Relaxed structures from a DFT study of the bcc Mo(110) / 4 atomic planes of hcp Ti(0001) / fcc Cu(111) junction

They can include metastable forms and reference structures, such as a clean host or a free molecule. Learned potentials proposed many of the starting structures, and made any amorphous part.

The stack (Cu58Mo50Ti36), relaxed in r2SCAN under constraints:
144
Lattice="5.1409 0 0 -2.4517 13.2864 0 0 0 42" pbc="T T F"
Mo 3.733 0.664 6.5
Mo 0.917 1.993 6.5
Mo 3.243 3.322 6.5
Mo 0.427 4.65 6.5
Mo 2.752 5.979 6.5
Mo -0.063 7.308 6.5
Mo 2.262 8.636 6.5
Mo -0.554 9.965 6.5
Mo 1.772 11.293 6.5
Mo -1.044 12.622 6.5
Mo 0 0 8.756
Mo 2.325 1.329 8.756
Mo -0.49 2.657 8.756
Mo 1.835 3.986 8.756
Mo -0.981 5.315 8.756
Mo 1.345 6.643 8.756
Mo -1.471 7.972 8.756
Mo 0.854 9.3 8.756
Mo -1.961 10.629 8.756
Mo 0.364 11.958 8.756
Mo 3.736 0.658 11.021
Mo 0.923 1.985 11.017
Mo 3.248 3.312 11.007
Mo 0.429 4.641 10.998
Mo 2.751 5.977 10.995
Mo -0.062 7.316 10.997
Mo 2.262 8.649 11.002
Mo -0.558 9.975 11.012
Mo 1.766 11.298 11.022
Mo -1.046 12.622 11.023
Mo 1.851 3.993 13.243
Mo -0.97 5.326 13.218
Mo 1.345 6.647 13.203
Mo 3.657 7.969 13.226
Mo 0.001 -0.001 13.3
Mo 2.331 1.324 13.287
Mo -0.482 2.653 13.263
Mo 0.839 9.299 13.26
Mo 3.173 10.633 13.282
Mo 0.36 11.96 13.298
Mo 0.499 4.638 15.436
Mo 3.769 0.676 15.55
Mo 0.995 2.006 15.523
Mo 3.333 3.323 15.477
Mo 2.772 5.978 15.48
Mo -0.1 7.316 15.481
Mo 2.18 8.652 15.465
Mo -0.649 9.969 15.505
Mo 1.701 11.293 15.544
Mo -1.064 12.628 15.558
Ti 2.38 4.32 17.736
Ti -0.097 5.845 17.749
Ti 0.03 0.019 17.839
Ti 2.486 1.441 17.82
Ti -0.168 2.883 17.78
Ti 2.756 7.506 17.796
Ti 0.326 8.981 17.783
Ti 2.866 10.454 17.815
Ti 0.241 11.883 17.838
Ti 4.302 4.414 20.022
Ti 1.806 5.926 19.958
Ti -0.666 7.466 20.04
Ti 4.264 1.468 20.118
Ti 1.669 2.914 20.061
Ti 1.866 8.962 20.113
Ti -0.694 10.351 20.118
Ti 1.869 11.831 20.148
Ti -0.731 13.268 20.16
Ti 2.574 4.458 22.31
Ti 0.112 5.909 22.309
Ti 2.641 7.325 22.307
Ti -0.017 0.105 22.506
Ti 2.736 1.475 22.494
Ti 0.006 2.861 22.482
Ti 0.082 8.932 22.477
Ti 2.85 10.359 22.5
Ti 0.12 11.698 22.507
Ti 4.297 4.451 24.517
Ti 1.734 5.916 24.522
Ti -0.809 7.393 24.533
Ti 1.858 8.871 24.55
Ti 1.764 0.001 24.588
Ti 1.801 2.966 24.557
Ti 1.877 11.831 24.601
Ti 4.354 1.519 25.163
Ti -0.707 10.313 25.172
Cu 1.777 1.497 26.721
Cu 0.549 3.732 26.699
Cu 3.128 3.675 26.717
Cu -0.678 5.929 26.719
Cu 0.579 8.121 26.699
Cu 3.165 8.167 26.724
Cu 1.849 10.344 26.727
Cu -1.961 12.554 26.731
Cu 0.611 12.58 26.733
Cu 1.93 5.929 26.922
Cu 4.354 0.025 28.738
Cu 0.492 2.218 28.726
Cu 3.093 2.205 28.737
Cu -0.685 8.909 28.734
Cu -1.964 11.081 28.734
Cu 0.587 11.091 28.741
Cu 1.776 0.014 28.775
Cu -0.749 4.441 28.782
Cu 1.827 4.401 28.812
Cu 0.568 6.678 28.816
Cu 3.186 6.697 28.833
Cu 1.871 8.88 28.777
Cu 0.487 0.747 30.802
Cu 3.069 0.744 30.804
Cu 1.794 2.943 30.812
Cu 4.365 2.952 30.799
Cu 0.534 5.175 30.823
Cu 3.105 5.177 30.825
Cu -0.715 7.412 30.834
Cu 1.849 7.399 30.831
Cu 0.578 9.616 30.803
Cu 3.155 9.613 30.8
Cu -0.693 11.815 30.803
Cu 1.881 11.82 30.797
Cu 1.774 1.48 32.848
Cu 4.344 1.48 32.848
Cu 0.509 3.694 32.848
Cu 3.079 3.694 32.848
Cu -0.757 5.909 32.848
Cu 1.814 5.909 32.848
Cu 0.548 8.123 32.848
Cu 3.119 8.123 32.848
Cu -0.717 10.337 32.848
Cu 1.853 10.337 32.848
Cu -1.983 12.552 32.848
Cu 0.588 12.552 32.848
Cu 0.485 2.212 34.891
Cu 3.056 2.212 34.891
Cu -0.78 4.427 34.891
Cu 1.79 4.427 34.891
Cu 0.525 6.641 34.891
Cu 3.095 6.641 34.891
Cu -0.74 8.855 34.891
Cu 1.83 8.855 34.891
Cu -2.006 11.07 34.891
Cu 0.565 11.07 34.891
Cu -0.701 13.284 34.891
Cu 1.87 13.284 34.891

The stack (Cu57Mo50Ti36), relaxed in r2SCAN under constraints:
143
Lattice="5.1409 0 0 -2.4517 13.2864 0 0 0 42" pbc="T T F"
Mo 3.733 0.664 6.5
Mo 0.917 1.993 6.5
Mo 3.243 3.322 6.5
Mo 0.427 4.65 6.5
Mo 2.752 5.979 6.5
Mo -0.063 7.308 6.5
Mo 2.262 8.636 6.5
Mo -0.554 9.965 6.5
Mo 1.772 11.293 6.5
Mo -1.044 12.622 6.5
Mo 0 0 8.756
Mo 2.325 1.329 8.756
Mo -0.49 2.657 8.756
Mo 1.835 3.986 8.756
Mo -0.981 5.315 8.756
Mo 1.345 6.643 8.756
Mo -1.471 7.972 8.756
Mo 0.854 9.3 8.756
Mo -1.961 10.629 8.756
Mo 0.364 11.958 8.756
Mo 3.733 0.673 10.998
Mo 0.915 2.003 11.006
Mo 3.237 3.327 11.016
Mo 0.421 4.651 11.023
Mo 2.751 5.975 11.021
Mo -0.059 7.3 11.02
Mo 2.268 8.627 11.014
Mo -0.55 9.954 11.003
Mo 1.771 11.285 10.996
Mo -1.045 12.622 10.996
Mo 2.308 1.32 13.24
Mo -1.947 10.638 13.236
Mo 0.371 11.963 13.21
Mo 2.681 13.282 13.209
Mo 4.638 2.651 13.269
Mo 1.828 3.986 13.285
Mo 4.157 5.313 13.298
Mo 1.348 6.639 13.295
Mo -1.465 7.965 13.276
Mo 0.866 9.299 13.255
Mo 3.682 0.667 15.481
Mo 0.828 2.001 15.473
Mo 3.151 3.315 15.517
Mo 0.371 4.646 15.546
Mo -0.015 7.319 15.537
Mo 2.343 8.647 15.507
Mo -0.474 9.952 15.452
Mo 1.818 11.286 15.463
Mo -1.043 12.619 15.49
Mo 2.749 5.983 15.55
Ti -1.297 11.055 17.745
Ti 1.571 0.885 17.795
Ti 4.184 2.382 17.794
Ti 1.596 3.848 17.819
Ti 4.091 5.262 17.825
Ti 1.398 6.705 17.818
Ti -1.252 8.149 17.807
Ti 1.255 9.567 17.765
Ti 1.488 12.639 17.828
Ti 0.6 11.125 20.019
Ti -1.853 12.645 20.049
Ti 3.189 0.875 20.106
Ti 0.625 2.311 20.079
Ti 3.197 3.769 20.123
Ti 0.598 5.228 20.142
Ti 3.135 6.691 20.093
Ti 0.558 8.163 20.097
Ti 3.126 9.671 20.054
Ti 1.369 0.887 22.416
Ti 4.147 2.291 22.447
Ti -1.168 8.087 22.435
Ti 1.425 9.75 22.414
Ti -0.944 11.136 22.413
Ti 1.479 12.491 22.399
Ti 1.409 3.64 22.451
Ti 3.966 5.34 22.453
Ti 1.584 6.708 22.459
Ti 3.131 0.804 24.492
Ti 3.163 3.767 24.525
Ti 0.597 5.232 24.52
Ti 0.613 8.205 24.51
Ti 3.194 9.676 24.497
Ti -1.915 12.626 24.498
Ti 0.649 11.15 25.024
Ti 0.582 2.279 25.061
Ti 3.184 6.721 25.064
Cu 1.84 0.061 26.626
Cu 4.409 0.086 26.63
Cu 3.121 2.284 26.636
Cu -0.688 4.49 26.646
Cu 1.883 4.518 26.644
Cu 0.588 6.723 26.637
Cu 1.914 8.927 26.632
Cu -0.657 8.951 26.633
Cu -1.945 11.151 26.629
Cu 0.542 0.822 28.624
Cu 1.823 3.016 28.627
Cu 4.421 3.011 28.633
Cu 3.154 5.254 28.633
Cu -0.708 7.449 28.625
Cu 1.892 7.444 28.629
Cu 0.62 9.681 28.628
Cu -0.642 11.871 28.626
Cu 1.901 11.874 28.623
Cu 3.107 0.805 28.668
Cu 0.579 5.24 28.674
Cu 3.185 9.668 28.668
Cu 1.806 1.541 30.682
Cu 4.387 1.54 30.683
Cu 0.544 3.747 30.684
Cu 3.114 3.753 30.675
Cu -0.723 5.972 30.685
Cu 1.857 5.971 30.685
Cu 0.584 8.182 30.674
Cu 3.155 8.177 30.683
Cu -0.675 10.399 30.683
Cu 1.886 10.4 30.683
Cu -1.948 12.61 30.673
Cu 0.623 12.604 30.682
Cu 1.781 0.054 32.718
Cu 4.351 0.054 32.718
Cu 0.515 2.268 32.718
Cu 3.086 2.268 32.718
Cu -0.75 4.483 32.718
Cu 1.82 4.483 32.718
Cu 0.555 6.697 32.718
Cu 3.125 6.697 32.718
Cu -0.711 8.912 32.718
Cu 1.86 8.912 32.718
Cu -1.976 11.126 32.718
Cu 0.594 11.126 32.718
Cu 0.492 0.787 34.761
Cu 3.062 0.787 34.761
Cu 1.797 3.001 34.761
Cu 4.367 3.001 34.761
Cu 0.532 5.215 34.761
Cu 3.102 5.215 34.761
Cu -0.734 7.43 34.761
Cu 1.837 7.43 34.761
Cu 0.571 9.644 34.761
Cu 3.142 9.644 34.761
Cu -0.694 11.858 34.761
Cu 1.876 11.858 34.761

One of the parted halves (Mo50), relaxed in r2SCAN with the first 20 atoms held:
50
Lattice="5.1409 0 0 -2.4517 13.2864 0 0 0 42" pbc="T T F"
Mo 3.733 0.664 6.5
Mo 0.917 1.993 6.5
Mo 3.243 3.322 6.5
Mo 0.427 4.65 6.5
Mo 2.752 5.979 6.5
Mo -0.063 7.308 6.5
Mo 2.262 8.636 6.5
Mo -0.554 9.965 6.5
Mo 1.772 11.293 6.5
Mo -1.044 12.622 6.5
Mo 0 0 8.756
Mo 2.325 1.329 8.756
Mo -0.49 2.657 8.756
Mo 1.835 3.986 8.756
Mo -0.981 5.315 8.756
Mo 1.345 6.643 8.756
Mo -1.471 7.972 8.756
Mo 0.854 9.3 8.756
Mo -1.961 10.629 8.756
Mo 0.364 11.958 8.756
Mo 3.733 0.664 11.009
Mo 0.917 1.993 11.009
Mo 3.243 3.322 11.009
Mo 0.427 4.65 11.009
Mo 2.752 5.979 11.009
Mo -0.063 7.307 11.009
Mo 2.262 8.636 11.009
Mo -0.554 9.965 11.009
Mo 1.772 11.294 11.009
Mo -1.044 12.622 11.009
Mo 0 0 13.27
Mo 2.325 1.329 13.27
Mo -0.49 2.657 13.27
Mo 1.835 3.986 13.27
Mo -0.98 5.314 13.27
Mo 1.345 6.643 13.27
Mo -1.471 7.972 13.27
Mo 0.855 9.3 13.27
Mo -1.961 10.629 13.27
Mo 0.364 11.958 13.27
Mo 3.733 0.663 15.432
Mo 0.917 1.994 15.432
Mo 3.243 3.32 15.432
Mo 0.427 4.652 15.432
Mo 2.753 5.978 15.431
Mo -0.063 7.309 15.432
Mo 2.262 8.635 15.431
Mo -0.554 9.965 15.431
Mo 1.772 11.293 15.432
Mo -1.044 12.623 15.432

One of the parted halves (Cu60Ti36), relaxed in r2SCAN with the first 24 atoms held:
96
Lattice="5.1409 0 0 -2.4517 13.2864 0 0 0 42" pbc="T T F"
Cu 1.106 0.625 33.078
Cu 3.676 0.625 33.078
Cu -0.16 2.84 33.078
Cu 2.411 2.84 33.078
Cu 1.145 5.054 33.078
Cu 3.716 5.054 33.078
Cu -0.12 7.269 33.078
Cu 2.45 7.269 33.078
Cu -1.385 9.483 33.078
Cu 1.185 9.483 33.078
Cu -0.08 11.697 33.078
Cu 2.49 11.697 33.078
Cu -0.183 1.358 35.121
Cu 2.388 1.358 35.121
Cu 1.122 3.572 35.121
Cu 3.693 3.572 35.121
Cu -0.143 5.787 35.121
Cu 2.427 5.787 35.121
Cu -1.409 8.001 35.121
Cu 1.162 8.001 35.121
Cu -0.104 10.216 35.121
Cu 2.467 10.216 35.121
Cu -1.369 12.43 35.121
Cu 1.201 12.43 35.121
Ti 3.726 2.145 17.863
Ti 1.169 3.62 17.866
Ti 1.196 6.573 17.862
Ti -1.363 8.048 17.867
Ti -1.336 11.001 17.863
Ti 1.247 12.478 17.867
Ti 1.146 0.66 18.022
Ti 3.756 5.089 18.022
Ti 1.226 9.518 18.022
Ti 2.939 0.686 20.063
Ti 0.244 2.235 20.057
Ti 2.827 3.557 20.064
Ti 0.408 5.115 20.063
Ti 2.855 6.664 20.058
Ti 0.297 7.985 20.063
Ti 3.018 9.544 20.064
Ti 0.323 11.093 20.057
Ti -2.234 12.414 20.064
Ti 1.15 0.656 22.396
Ti 3.76 5.084 22.395
Ti 1.229 9.513 22.395
Ti 3.749 2.121 22.494
Ti 1.175 3.59 22.489
Ti 1.218 6.55 22.494
Ti -1.355 8.019 22.489
Ti -1.314 10.979 22.494
Ti 1.255 12.447 22.489
Ti 2.794 0.661 24.667
Ti 0.335 2.09 24.68
Ti 2.913 3.673 24.665
Ti 0.263 5.09 24.667
Ti 2.945 6.519 24.679
Ti 0.382 8.102 24.666
Ti 2.873 9.519 24.668
Ti 0.414 10.948 24.68
Ti -2.149 12.531 24.666
Cu 1.144 0.649 26.865
Cu 3.843 0.647 26.934
Cu 2.379 2.756 26.929
Cu -0.181 2.971 26.949
Cu 1.312 5.075 26.934
Cu 3.754 5.077 26.865
Cu -0.152 7.184 26.929
Cu 2.429 7.4 26.949
Cu -1.219 9.504 26.934
Cu 1.224 9.506 26.865
Cu 2.458 11.613 26.929
Cu -0.102 11.829 26.949
Cu -0.122 1.402 28.997
Cu 2.433 1.355 28.993
Cu 1.164 3.597 28.998
Cu 3.701 3.604 28.996
Cu -0.098 5.783 28.993
Cu 2.488 5.831 28.997
Cu -1.367 8.026 28.998
Cu 1.17 8.032 28.996
Cu 2.512 10.212 28.993
Cu -0.043 10.26 28.997
Cu -1.361 12.461 28.996
Cu 1.243 12.455 28.998
Cu 1.141 2.113 31.043
Cu 3.705 2.11 31.035
Cu -0.134 4.32 31.041
Cu 2.436 4.33 31.043
Cu 1.174 6.539 31.035
Cu 3.751 6.542 31.043
Cu 2.475 8.749 31.041
Cu -0.095 8.759 31.043
Cu -1.357 10.967 31.035
Cu 1.22 10.971 31.043
Cu -0.055 13.178 31.041
Cu 2.515 13.188 31.043

One of the parted halves (Cu60Ti36, net moment 9.9 μB), relaxed in r2SCAN with the first 24 atoms held:
96
Lattice="5.1409 0 0 -2.4517 13.2864 0 0 0 42" pbc="T T F"
Cu 1.106 0.625 33.078
Cu 3.676 0.625 33.078
Cu -0.16 2.84 33.078
Cu 2.411 2.84 33.078
Cu 1.145 5.054 33.078
Cu 3.716 5.054 33.078
Cu -0.12 7.269 33.078
Cu 2.45 7.269 33.078
Cu -1.385 9.483 33.078
Cu 1.185 9.483 33.078
Cu -0.08 11.697 33.078
Cu 2.49 11.697 33.078
Cu -0.183 1.358 35.121
Cu 2.388 1.358 35.121
Cu 1.122 3.572 35.121
Cu 3.693 3.572 35.121
Cu -0.143 5.787 35.121
Cu 2.427 5.787 35.121
Cu -1.409 8.001 35.121
Cu 1.162 8.001 35.121
Cu -0.104 10.216 35.121
Cu 2.467 10.216 35.121
Cu -1.369 12.43 35.121
Cu 1.201 12.43 35.121
Ti 3.732 2.126 17.832
Ti 1.175 3.601 17.832
Ti 1.201 6.554 17.832
Ti -1.355 8.031 17.834
Ti -1.332 10.984 17.831
Ti 1.254 12.461 17.831
Ti 1.152 0.644 17.956
Ti 3.761 5.076 17.956
Ti 1.23 9.502 17.959
Ti 2.934 0.668 20.047
Ti 0.255 2.211 20.042
Ti 2.836 3.551 20.046
Ti 0.403 5.097 20.047
Ti 2.864 6.639 20.044
Ti 0.306 7.974 20.048
Ti 3.016 9.525 20.048
Ti 0.334 11.071 20.041
Ti -2.227 12.406 20.047
Ti 1.156 0.634 22.4
Ti 3.767 5.062 22.402
Ti 1.235 9.492 22.398
Ti 3.748 2.103 22.492
Ti 1.183 3.575 22.488
Ti 1.218 6.531 22.492
Ti -1.348 8.003 22.488
Ti -1.312 10.961 22.491
Ti 1.263 12.432 22.486
Ti 2.798 0.64 24.667
Ti 0.338 2.072 24.676
Ti 2.919 3.654 24.667
Ti 0.268 5.069 24.669
Ti 2.948 6.501 24.677
Ti 0.388 8.083 24.666
Ti 2.877 9.498 24.667
Ti 0.417 10.929 24.675
Ti -2.143 12.512 24.667
Cu 1.145 0.646 26.863
Cu 3.843 0.65 26.935
Cu 2.376 2.756 26.933
Cu -0.18 2.971 26.942
Cu 1.312 5.079 26.936
Cu 3.754 5.075 26.864
Cu -0.155 7.184 26.932
Cu 2.43 7.4 26.943
Cu -1.218 9.507 26.935
Cu 1.224 9.504 26.863
Cu 2.455 11.613 26.932
Cu -0.101 11.828 26.942
Cu -0.121 1.402 28.997
Cu 2.433 1.354 28.993
Cu 1.163 3.597 28.998
Cu 3.702 3.603 28.995
Cu -0.098 5.783 28.993
Cu 2.489 5.831 28.997
Cu -1.368 8.026 28.997
Cu 1.171 8.032 28.995
Cu 2.512 10.212 28.993
Cu -0.042 10.26 28.996
Cu -1.36 12.46 28.995
Cu 1.242 12.455 28.997
Cu 1.141 2.113 31.043
Cu 3.705 2.11 31.035
Cu -0.135 4.32 31.041
Cu 2.436 4.33 31.043
Cu 1.174 6.539 31.035
Cu 3.751 6.542 31.043
Cu 2.475 8.749 31.041
Cu -0.095 8.759 31.043
Cu -1.356 10.967 31.035
Cu 1.221 10.971 31.043
Cu -0.055 13.178 31.041
Cu 2.515 13.188 31.043

One of the parted halves (Mo50Ti36), relaxed in r2SCAN with the first 20 atoms held:
86
Lattice="5.1409 0 0 -2.4517 13.2864 0 0 0 42" pbc="T T F"
Mo 3.733 0.664 6.5
Mo 0.917 1.993 6.5
Mo 3.243 3.322 6.5
Mo 0.427 4.65 6.5
Mo 2.752 5.979 6.5
Mo -0.063 7.308 6.5
Mo 2.262 8.636 6.5
Mo -0.554 9.965 6.5
Mo 1.772 11.293 6.5
Mo -1.044 12.622 6.5
Mo 0 0 8.756
Mo 2.325 1.329 8.756
Mo -0.49 2.657 8.756
Mo 1.835 3.986 8.756
Mo -0.981 5.315 8.756
Mo 1.345 6.643 8.756
Mo -1.471 7.972 8.756
Mo 0.854 9.3 8.756
Mo -1.961 10.629 8.756
Mo 0.364 11.958 8.756
Mo 3.732 0.667 10.997
Mo 0.916 2.003 10.999
Mo 3.239 3.332 11.008
Mo 0.42 4.655 11.018
Mo 2.747 5.98 11.023
Mo -0.064 7.303 11.022
Mo 2.266 8.629 11.021
Mo -0.548 9.956 11.013
Mo 1.774 11.283 11.003
Mo -1.045 12.615 10.996
Mo 0.004 0.005 13.209
Mo 2.314 1.324 13.215
Mo 4.632 2.649 13.247
Mo 0.377 11.968 13.233
Mo 1.821 3.983 13.273
Mo 4.153 5.316 13.29
Mo 1.341 6.642 13.3
Mo -1.469 7.968 13.294
Mo 0.859 9.294 13.274
Mo -1.949 10.631 13.254
Mo 1.847 11.279 15.449
Mo 3.727 0.662 15.492
Mo 0.859 1.996 15.479
Mo 3.152 3.329 15.476
Mo 0.34 4.643 15.526
Mo 2.704 5.977 15.549
Mo 2.315 8.649 15.535
Mo -0.473 9.973 15.502
Mo -1.003 12.616 15.47
Mo -0.059 7.314 15.551
Ti 1.085 12.402 17.75
Ti 1.168 0.693 17.832
Ti 3.95 2.258 17.785
Ti 1.426 3.732 17.792
Ti 3.946 5.182 17.823
Ti 1.29 6.616 17.823
Ti -1.386 8.047 17.818
Ti 1.089 9.481 17.807
Ti -1.538 10.921 17.758
Ti 2.975 0.719 20.034
Ti 0.337 11.015 20.039
Ti -2.179 12.465 20.025
Ti 0.406 2.23 20.084
Ti 2.984 3.652 20.101
Ti 0.416 5.11 20.111
Ti 2.949 6.572 20.123
Ti 0.349 8.028 20.107
Ti 2.918 9.512 20.077
Ti 1.213 0.645 22.416
Ti 1.301 12.475 22.431
Ti 3.782 2.128 22.464
Ti 1.248 3.626 22.492
Ti 3.83 5.077 22.496
Ti 1.245 6.562 22.505
Ti -1.32 8.038 22.497
Ti 1.252 9.508 22.461
Ti -1.312 10.988 22.451
Ti 2.883 0.671 24.592
Ti 0.358 2.133 24.586
Ti 2.947 3.619 24.64
Ti 2.962 6.568 24.635
Ti 0.395 8.066 24.632
Ti 2.958 9.544 24.609
Ti 0.408 11.023 24.574
Ti -2.144 12.504 24.58
Ti 0.386 5.098 24.654

One of the parted halves (Mo50Ti36, net moment 9.8 μB), relaxed in r2SCAN with the first 20 atoms held:
86
Lattice="5.1409 0 0 -2.4517 13.2864 0 0 0 42" pbc="T T F"
Mo 3.733 0.664 6.5
Mo 0.917 1.993 6.5
Mo 3.243 3.322 6.5
Mo 0.427 4.65 6.5
Mo 2.752 5.979 6.5
Mo -0.063 7.308 6.5
Mo 2.262 8.636 6.5
Mo -0.554 9.965 6.5
Mo 1.772 11.293 6.5
Mo -1.044 12.622 6.5
Mo 0 0 8.756
Mo 2.325 1.329 8.756
Mo -0.49 2.657 8.756
Mo 1.835 3.986 8.756
Mo -0.981 5.315 8.756
Mo 1.345 6.643 8.756
Mo -1.471 7.972 8.756
Mo 0.854 9.3 8.756
Mo -1.961 10.629 8.756
Mo 0.364 11.958 8.756
Mo 3.734 0.669 10.997
Mo 0.918 2.004 11
Mo 3.241 3.332 11.009
Mo 0.422 4.655 11.019
Mo 2.749 5.979 11.023
Mo -0.061 7.303 11.021
Mo 2.269 8.629 11.02
Mo -0.546 9.956 11.011
Mo 1.775 11.283 11.001
Mo -1.043 12.616 10.996
Mo 0.005 0.006 13.207
Mo 2.316 1.325 13.218
Mo 0.38 11.969 13.229
Mo 4.636 2.65 13.252
Mo 1.826 3.985 13.276
Mo 4.158 5.317 13.292
Mo 1.346 6.642 13.3
Mo -1.465 7.968 13.292
Mo 0.864 9.296 13.271
Mo -1.945 10.633 13.251
Mo 1.85 11.28 15.446
Mo 3.725 0.666 15.492
Mo 0.859 1.999 15.476
Mo 3.157 3.328 15.484
Mo 0.351 4.643 15.531
Mo -0.044 7.316 15.549
Mo 2.328 8.65 15.531
Mo -0.465 9.972 15.494
Mo -1.004 12.618 15.474
Mo 2.718 5.979 15.551
Ti 1.244 0.73 17.829
Ti 4.007 2.281 17.79
Ti 1.468 3.751 17.799
Ti 3.981 5.198 17.827
Ti 1.321 6.633 17.825
Ti -1.353 8.065 17.817
Ti 1.125 9.498 17.8
Ti -1.491 10.946 17.757
Ti 1.156 12.434 17.758
Ti 3.026 0.745 20.04
Ti 0.394 11.039 20.03
Ti -2.114 12.502 20.025
Ti 0.458 2.248 20.088
Ti 3.033 3.673 20.104
Ti 0.464 5.132 20.112
Ti 2.997 6.598 20.117
Ti 0.399 8.057 20.102
Ti 2.967 9.541 20.068
Ti 1.273 0.685 22.446
Ti 3.847 2.154 22.488
Ti 1.292 3.648 22.514
Ti 3.881 5.114 22.509
Ti 1.307 6.586 22.519
Ti -1.267 8.062 22.507
Ti 1.311 9.543 22.471
Ti -1.244 11.019 22.465
Ti 1.358 12.505 22.45
Ti 0.469 11.048 24.633
Ti -2.088 12.529 24.631
Ti 2.945 0.7 24.652
Ti 0.411 2.165 24.66
Ti 3.004 3.655 24.681
Ti 0.433 5.135 24.702
Ti 3.017 6.606 24.694
Ti 0.453 8.101 24.675
Ti 3.019 9.575 24.656

One of the parted halves (Cu60), relaxed in r2SCAN with the first 24 atoms held:
60
Lattice="5.1409 0 0 -2.4517 13.2864 0 0 0 42" pbc="T T F"
Cu 1.106 0.625 33.078
Cu 3.676 0.625 33.078
Cu -0.16 2.84 33.078
Cu 2.411 2.84 33.078
Cu 1.145 5.054 33.078
Cu 3.716 5.054 33.078
Cu -0.12 7.269 33.078
Cu 2.45 7.269 33.078
Cu -1.385 9.483 33.078
Cu 1.185 9.483 33.078
Cu -0.08 11.697 33.078
Cu 2.49 11.697 33.078
Cu -0.183 1.358 35.121
Cu 2.388 1.358 35.121
Cu 1.122 3.572 35.121
Cu 3.693 3.572 35.121
Cu -0.143 5.787 35.121
Cu 2.427 5.787 35.121
Cu -1.409 8.001 35.121
Cu 1.162 8.001 35.121
Cu -0.104 10.216 35.121
Cu 2.467 10.216 35.121
Cu -1.369 12.43 35.121
Cu 1.201 12.43 35.121
Cu 1.135 0.643 26.978
Cu 3.707 0.643 26.977
Cu -0.13 2.857 26.978
Cu 2.44 2.857 26.978
Cu 1.174 5.071 26.977
Cu 3.746 5.072 26.977
Cu -0.09 7.287 26.977
Cu 2.481 7.286 26.977
Cu -1.357 9.499 26.977
Cu 1.213 9.501 26.978
Cu -0.053 11.714 26.977
Cu 2.52 11.714 26.977
Cu -0.148 1.378 28.999
Cu 2.422 1.378 28.998
Cu 1.157 3.593 28.999
Cu 3.728 3.592 28.998
Cu -0.108 5.807 28.998
Cu 2.462 5.807 28.998
Cu -1.373 8.021 28.998
Cu 1.197 8.021 28.998
Cu -0.069 10.236 28.998
Cu 2.501 10.235 28.998
Cu -1.335 12.45 28.999
Cu 1.236 12.45 28.998
Cu 1.131 2.109 31.039
Cu 3.701 2.109 31.039
Cu -0.134 4.323 31.039
Cu 2.436 4.323 31.038
Cu 1.17 6.537 31.038
Cu 3.741 6.538 31.038
Cu -0.095 8.752 31.038
Cu 2.476 8.751 31.039
Cu -1.36 10.966 31.039
Cu 1.21 10.967 31.038
Cu -0.055 13.181 31.038
Cu 2.515 13.181 31.039
